Relaxed surfaces of MnTeBi2Se2O14 (P-31c)

Miller indices refer to the conventional cell with roughly a = 5.1 Å, c = 25.2 Å. A slab's termination, or an adsorbate's site, needn't be the most stable one. Unless it was free, the lattice is the bulk crystal's, which may come from another functional.

A (0001) slab (8 Bi, 4 Mn, 56 O, 8 Se and 4 Te atoms), relaxed in r2SCAN+rVV10:
80
Lattice="5.1001 0 0 0 8.8338 0 0 0 39.6846" pbc="T T F"
O 2.549 1.471 7.23
O 5.099 5.888 7.23
Se 2.548 1.471 8.81
Se 5.098 5.888 8.81
O 1.82 0.122 9.502
O 4.079 1.516 9.504
O 1.743 2.775 9.502
O 4.37 4.539 9.502
O 1.529 5.933 9.504
O 4.293 7.192 9.502
Bi 2.548 4.416 10.751
Bi 5.098 8.833 10.751
O 3.167 0.02 12.435
O 0.981 1.662 12.435
O 3.497 2.734 12.435
O 0.617 4.437 12.435
O 3.532 6.079 12.435
O 0.947 7.151 12.435
Mn 2.549 1.472 13.498
Te 5.099 2.944 13.498
Mn 5.099 5.888 13.498
Te 2.549 7.361 13.498
O 1.935 0.02 14.563
O 4.115 1.666 14.563
O 1.599 2.731 14.562
O 4.485 4.437 14.563
O 1.565 6.083 14.563
O 4.149 7.148 14.562
Bi 2.549 4.416 16.242
Bi 5.099 8.833 16.242
O 3.286 0.13 17.495
O 1.02 1.504 17.494
O 3.343 2.78 17.494
O 0.736 4.547 17.495
O 3.57 5.921 17.494
O 0.793 7.196 17.494
Se 2.55 1.472 18.184
Se 0 5.888 18.184
O 2.55 1.472 19.768
O 0 5.889 19.768
O 0 2.945 19.916
O 2.55 7.362 19.916
Se 0 2.945 21.5
Se 2.55 7.362 21.5
O 4.307 1.637 22.191
O 1.529 2.913 22.191
O 4.364 4.287 22.19
O 1.757 6.054 22.191
O 4.079 7.329 22.191
O 1.814 8.703 22.19
Bi 0 0.001 23.442
Bi 2.551 4.418 23.442
O 0.951 1.686 25.123
O 3.535 2.751 25.122
O 0.615 4.397 25.122
O 3.501 6.103 25.123
O 0.985 7.168 25.122
O 3.165 8.814 25.122
Te 2.551 1.473 26.187
Mn 0.001 2.945 26.186
Te 0.001 5.89 26.187
Mn 2.551 7.362 26.186
O 4.153 1.683 27.249
O 1.568 2.754 27.25
O 4.483 4.397 27.25
O 1.603 6.1 27.249
O 4.118 7.171 27.25
O 1.933 8.814 27.25
Bi 0.002 0.001 28.934
Bi 2.552 4.418 28.934
O 0.807 1.642 30.182
O 3.571 2.901 30.181
O 0.729 4.294 30.182
O 3.357 6.058 30.182
O 1.021 7.318 30.181
O 3.279 8.711 30.182
Se 0.002 2.946 30.875
Se 2.552 7.363 30.875
O 0.001 2.946 32.454
O 2.551 7.363 32.454

A (0001) slab (16 Bi, 8 Mn, 112 O, 16 Se and 8 Te atoms), relaxed in r2SCAN+rVV10 with the first 84 atoms held:
160
Lattice="5.1001 0 0 0 8.8338 0 0 0 65.0565" pbc="T T F"
O 2.55 1.472 19.769
O 0 5.889 19.769
O 0 2.945 19.916
O 2.55 7.362 19.916
Se 0 2.945 21.5
Se 2.55 7.361 21.5
O 4.307 1.636 22.19
O 1.529 2.911 22.19
O 4.364 4.285 22.19
O 1.757 6.053 22.19
O 4.079 7.328 22.19
O 1.814 8.702 22.19
Bi 0 0 23.442
Bi 2.55 4.417 23.442
O 0.949 1.685 25.122
O 3.534 2.751 25.121
O 0.615 4.397 25.121
O 3.499 6.101 25.122
O 0.984 7.168 25.121
O 3.165 8.814 25.121
Te 2.55 1.472 26.185
Mn 0 2.945 26.185
Te 0 5.889 26.185
Mn 2.55 7.361 26.185
O 4.15 1.685 27.249
O 1.566 2.751 27.249
O 4.484 4.397 27.249
O 1.6 6.101 27.249
O 4.116 7.168 27.249
O 1.934 8.814 27.249
Bi 0 0 28.928
Bi 2.55 4.417 28.928
O 0.793 1.636 30.181
O 3.571 2.911 30.18
O 0.736 4.285 30.18
O 3.343 6.053 30.181
O 1.02 7.328 30.18
O 3.286 8.702 30.18
Se 0 2.945 30.871
Se 2.55 7.361 30.871
O 0 2.945 32.455
O 2.55 7.362 32.455
O 2.55 1.472 32.602
O 0 5.889 32.602
Se 2.55 1.472 34.186
Se 0 5.889 34.186
O 1.814 0.131 34.876
O 4.079 1.506 34.876
O 1.757 2.78 34.876
O 4.364 4.548 34.876
O 1.529 5.922 34.876
O 4.307 7.197 34.876
Bi 0 0 36.128
Bi 2.55 4.417 36.128
O 3.165 0.02 37.807
O 0.984 1.665 37.807
O 3.499 2.732 37.808
O 0.615 4.437 37.807
O 3.534 6.082 37.807
O 0.949 7.149 37.808
Mn 2.55 1.472 38.871
Te 0 2.945 38.871
Mn 0 5.889 38.871
Te 2.55 7.362 38.871
O 1.934 0.02 39.935
O 4.116 1.665 39.935
O 1.6 2.732 39.935
O 4.484 4.437 39.935
O 1.566 6.082 39.935
O 4.15 7.149 39.935
Bi 0 0 41.614
Bi 2.55 4.417 41.614
O 3.286 0.131 42.866
O 1.02 1.506 42.866
O 3.343 2.78 42.867
O 0.736 4.548 42.866
O 3.57 5.922 42.866
O 0.793 7.197 42.867
Se 2.55 1.472 43.557
Se 0 5.889 43.557
O 2.55 1.472 45.141
O 0 5.889 45.141
O 0 2.945 45.288
O 2.55 7.362 45.288
O 2.549 1.471 7.23
O 5.099 5.888 7.23
Se 2.548 1.471 8.81
Se 5.098 5.888 8.81
O 1.82 0.122 9.502
O 4.079 1.516 9.504
O 1.743 2.775 9.502
O 4.37 4.539 9.502
O 1.529 5.933 9.504
O 4.293 7.192 9.502
Bi 2.548 4.416 10.751
Bi 5.098 8.833 10.751
O 3.167 0.02 12.435
O 0.981 1.662 12.435
O 3.497 2.734 12.435
O 0.617 4.437 12.435
O 3.532 6.079 12.435
O 0.947 7.151 12.435
Mn 2.549 1.472 13.498
Te 5.099 2.944 13.498
Mn 5.099 5.888 13.498
Te 2.549 7.361 13.498
O 1.935 0.02 14.563
O 4.115 1.666 14.563
O 1.599 2.731 14.562
O 4.485 4.437 14.563
O 1.565 6.083 14.563
O 4.149 7.148 14.562
Bi 2.549 4.416 16.242
Bi 5.099 8.833 16.242
O 3.286 0.13 17.495
O 1.02 1.504 17.494
O 3.343 2.78 17.494
O 0.736 4.547 17.495
O 3.57 5.921 17.494
O 0.793 7.196 17.494
Se 2.55 1.472 18.184
Se 0 5.888 18.184
Se 0 2.945 46.872
Se 2.55 7.362 46.872
O 4.307 1.637 47.563
O 1.529 2.913 47.563
O 4.364 4.287 47.562
O 1.757 6.054 47.563
O 4.079 7.329 47.563
O 1.814 8.703 47.562
Bi 0 0.001 48.814
Bi 2.55 4.418 48.814
O 0.951 1.686 50.494
O 3.535 2.751 50.494
O 0.615 4.397 50.494
O 3.501 6.103 50.494
O 0.985 7.168 50.494
O 3.165 8.814 50.494
Te 2.551 1.473 51.559
Mn 0.001 2.945 51.558
Te 0.001 5.89 51.559
Mn 2.551 7.362 51.558
O 4.153 1.683 52.621
O 1.568 2.754 52.622
O 4.483 4.397 52.622
O 1.603 6.1 52.621
O 4.118 7.171 52.622
O 1.933 8.814 52.622
Bi 0.001 0.001 54.306
Bi 2.551 4.418 54.306
O 0.806 1.642 55.554
O 3.571 2.901 55.553
O 0.729 4.294 55.554
O 3.356 6.058 55.554
O 1.021 7.318 55.553
O 3.279 8.711 55.554
Se 0.002 2.946 56.247
Se 2.552 7.363 56.247
O 0.001 2.946 57.826
O 2.551 7.363 57.826
